Relaxed surfaces of Pd3Ti2Ta2O12 (C2/m)

Miller indices refer to the conventional cell with roughly a = 10.6 Å, b = 7.5 Å, c = 7.5 Å, beta = 135.0°. A slab's termination, or an adsorbate's site, needn't be the most stable one. Unless it was free, the lattice is the bulk crystal's, which may come from another functional.

A (20-1) slab (24 O, 6 Pd, 4 Ta and 4 Ti atoms), relaxed in r2SCAN+U with the first 15 atoms held:
38
Lattice="6.5113 0 0 -2.1298 6.1531 0 0 0 25.0092" pbc="T T F"
O 6.006 0.36 11.078
Ti 1.096 1.538 11.127
Pd 4.352 1.538 11.127
Pd 0.032 4.614 11.127
Ti 3.287 4.614 11.127
O 2.698 2.715 11.175
O 0.077 2.872 12.188
O 1.692 5.141 12.188
O 1.661 0.648 12.822
O 4.312 4.371 12.822
O 4.275 1.592 13.172
Ta -1.063 3.075 13.812
Pd -2.128 6.152 13.812
Ta 1.128 6.152 13.812
O 0.11 4.558 14.452
O 2.57 1.111 7.371
O 4.172 3.361 7.371
O 0.142 4.536 7.915
Pd 2.438 2.901 8.309
Ta -1.025 3.153 8.616
Ta 1.067 6.091 8.616
O 4.62 1.347 9.105
O 0.713 2.282 9.333
O 2.458 4.733 9.333
O 2.083 0.166 10.114
O 4.906 4.13 10.114
O 0.109 1.746 14.781
O 2.767 5.479 14.781
O 2.702 0.956 15.476
O 4.362 3.287 15.476
Ti 0.966 1.46 16.429
Ti 3.318 4.763 16.429
Pd 4.321 1.56 16.526
O 2.015 3.202 16.897
O -1.568 5.753 16.901
Pd 0.42 4.338 17.145
O -0.398 2.333 17.318
O 2.047 5.766 17.318

A (001) slab (48 O, 12 Pd, 8 Ta and 8 Ti atoms), relaxed in r2SCAN+U with the first 26 atoms held:
76
Lattice="7.5537 0 0 0 10.7432 0 0 0 25.508" pbc="T T F"
O 2.384 1.623 11.149
O 5.169 1.623 11.149
O 1.393 6.995 11.149
O 6.161 6.995 11.149
O 2.285 4.379 11.779
O 5.269 4.379 11.779
O 1.492 9.75 11.779
O 6.062 9.75 11.779
O 0 2.732 12.133
O 3.777 8.104 12.133
Ti 1.888 2.683 12.754
Ti 5.665 2.683 12.754
Pd 3.777 5.369 12.754
Ti 1.888 8.055 12.754
Ti 5.665 8.055 12.754
Pd 0 10.741 12.754
O 3.777 2.634 13.375
O 0 8.006 13.375
O 1.492 0.988 13.729
O 6.062 0.988 13.729
O 2.285 6.359 13.729
O 5.269 6.359 13.729
O 1.393 3.744 14.359
O 6.161 3.744 14.359
O 2.384 9.115 14.359
O 5.169 9.115 14.359
Pd 6.879 4.626 7.906
Ti 5.446 8.017 7.945
Ti 1.863 2.57 8.026
O 0.098 2.817 7.998
O 3.769 8.215 8.033
O 5.291 0.836 8.33
O 2.178 0.888 8.301
O 1.08 5.594 8.291
O 5.847 6.285 8.257
O 6.307 9.169 9.032
O 2.599 3.785 9.119
O 5.213 3.86 9.076
O 1.342 9.114 9.192
Ta 5.661 0.172 9.915
O 3.633 6.106 9.938
O 0.046 0.729 10.013
Pd 3.855 2.646 10.093
Pd 0.009 2.742 10.124
Ta 1.69 5.405 10.093
Pd 0.013 8.011 10.097
Pd 3.728 8.124 10.078
O 3.801 10.118 10.134
Ta 1.907 10.64 10.065
Ta 5.449 5.399 10.22
O 7.45 4.747 10.46
O 3.673 0.619 15.048
Ta 1.672 10.711 15.288
Pd 3.786 2.624 15.384
Pd 0.078 2.721 15.415
Ta 5.684 5.47 15.443
O 0.024 5.992 15.374
Pd 7.504 7.986 15.43
Pd 3.79 8.099 15.411
Ta 5.466 10.705 15.415
O 3.823 4.637 15.495
Ta 1.885 5.194 15.593
O 7.41 10.004 15.57
O 5.119 6.996 16.316
O 1.436 1.507 16.432
O 6.376 1.581 16.389
O 2.53 6.941 16.476
O 1.514 4.531 17.178
O 5.955 4.478 17.207
O 4.857 10.516 17.217
O 2.07 9.825 17.251
O 3.875 2.549 17.51
Ti 5.639 2.796 17.482
O 7.546 7.895 17.475
Pd 3.103 0.741 17.602
Ti 1.669 8.093 17.563

A (11-1) slab (24 O, 6 Pd, 4 Ta and 4 Ti atoms), relaxed in r2SCAN+U with the first 15 atoms held:
38
Lattice="6.5113 0 0 -2.1928 6.1895 0 0 0 24.9642" pbc="T T F"
O 6.011 0.384 11.048
Ti 1.094 1.566 11.118
Pd 4.35 1.566 11.118
Pd -0.002 4.661 11.118
Ta 3.254 4.661 11.118
O 2.689 2.749 11.188
O 0.069 2.917 12.171
O 1.657 5.198 12.174
O 1.683 0.665 12.79
O 4.271 4.425 12.819
O 4.305 1.622 13.157
Pd 0.029 0.038 13.788
Ti 3.285 0.038 13.788
Ta -1.067 3.133 13.788
O 0.073 4.643 14.419
O 2.431 1.192 7.399
O 4.091 3.461 7.516
O 0.13 4.593 7.904
Pd 2.355 2.963 8.353
Ti -1.048 3.225 8.547
Ta 0.941 6.183 8.579
O 4.521 1.414 9.115
O 0.691 2.345 9.437
O 2.393 4.818 9.36
O 2.059 0.177 10.108
O 4.89 4.138 10.111
O 0.166 1.811 14.746
O 2.735 5.541 14.765
O 2.751 0.994 15.495
O 4.389 3.321 15.507
Ti 3.305 4.81 16.336
Ta 1.043 1.479 16.378
Pd 4.382 1.56 16.542
O 2.041 3.205 16.891
O -1.551 5.837 16.913
Pd 0.448 4.392 17.151
O 2.067 5.793 17.321
O -0.36 2.368 17.366

A (110) slab (24 O, 6 Pd, 4 Ta and 4 Ti atoms), relaxed in r2SCAN+U with the first 15 atoms held:
38
Lattice="6.5113 0 0 2.1887 6.191 0 0 0 24.9573" pbc="T T F"
O 4.913 3.406 11.033
Pd 2.222 1.493 11.104
Ti 5.478 1.493 11.104
Ta 3.317 4.589 11.104
Pd 6.572 4.589 11.104
O 8.231 5.772 11.175
O 7.08 2.036 12.15
O 4.334 5.937 12.169
O 4.458 1.236 12.79
O 2.752 3.682 12.789
O 6.644 4.614 13.141
Ti 1.157 3.023 13.773
Pd 4.413 3.023 13.773
Ta 5.507 6.118 13.773
O 2.182 1.432 14.406
O 1.917 4.22 7.409
O 4.645 0.337 7.457
O 2.11 1.42 7.889
Pd 8.534 6.022 8.326
Ta 1.231 2.957 8.534
Ti 3.342 0.074 8.57
O 6.4 4.468 9.11
O 6.326 1.649 9.365
O 3.726 5.372 9.383
O 3.862 0.986 10.124
O 2.325 3.188 10.066
O 6.043 2.313 14.731
O 4.305 4.778 14.74
O 4.403 0.105 15.481
O 1.711 3.961 15.501
Ti 3.41 4.428 16.325
Ta 5.481 1.59 16.357
Pd 6.581 4.543 16.526
O 0.181 0.042 16.882
O 3.864 2.544 16.896
Pd 1.852 1.12 17.142
O 4.762 5.308 17.29
O 6.756 2.611 17.363

A (10-1) slab (36 O, 9 Pd, 6 Ta and 6 Ti atoms), relaxed in r2SCAN+U with the first 19 atoms held:
57
Lattice="7.5472 0 0 0 7.5537 0 0 0 24.8577" pbc="T T F"
Pd 0.048 0 11.228
Pd 3.821 0 11.228
O 2.432 1.492 11.225
O 5.211 1.492 11.23
Pd 0.048 3.777 11.228
O 2.432 6.062 11.225
O 5.211 6.062 11.23
O 1.57 3.777 12.598
O 6.134 3.777 12.638
O 0.067 1.393 12.718
O 0.067 6.161 12.718
Ta 1.959 1.888 13.115
Ti 5.732 1.888 13.115
Ta 1.959 5.665 13.115
Ti 5.732 5.665 13.115
O 3.85 2.384 13.512
O 3.85 5.169 13.512
O 2.347 0 13.633
O 5.33 0 13.592
Pd 0.165 3.777 7.276
Pd 3.458 0 7.401
O 1.674 2.376 7.4
O 1.674 5.177 7.4
O 6.324 2.391 7.501
O 6.324 5.163 7.501
Pd 3.037 3.777 7.842
O 2.125 0 8.811
O 5.408 0 8.756
O 3.811 2.218 8.871
O 3.811 5.336 8.871
Ta 5.718 1.899 9.152
Ta 5.718 5.655 9.152
Ti 1.834 1.897 9.268
Ti 1.834 5.657 9.268
O 0.059 1.38 9.781
O 0.059 6.174 9.781
O 1.443 3.777 9.854
O 6.086 3.777 9.867
O 6.329 2.234 15.045
O 1.461 2.291 15.04
O 1.461 5.263 15.04
O 6.329 5.32 15.045
Pd 0.107 3.777 15.059
Pd 3.9 3.777 15.061
Pd 3.876 0 15.175
O 3.934 2.265 16.526
O 3.934 5.288 16.526
O 2.424 0 16.641
Ti 1.943 2 16.798
Ta 5.94 1.962 16.833
Ti 1.943 5.554 16.798
Ta 5.94 5.591 16.833
O 5.45 0 16.914
O 0.163 1.61 17.421
O 1.907 3.777 17.415
O 0.163 5.943 17.421
O 5.925 3.777 17.577
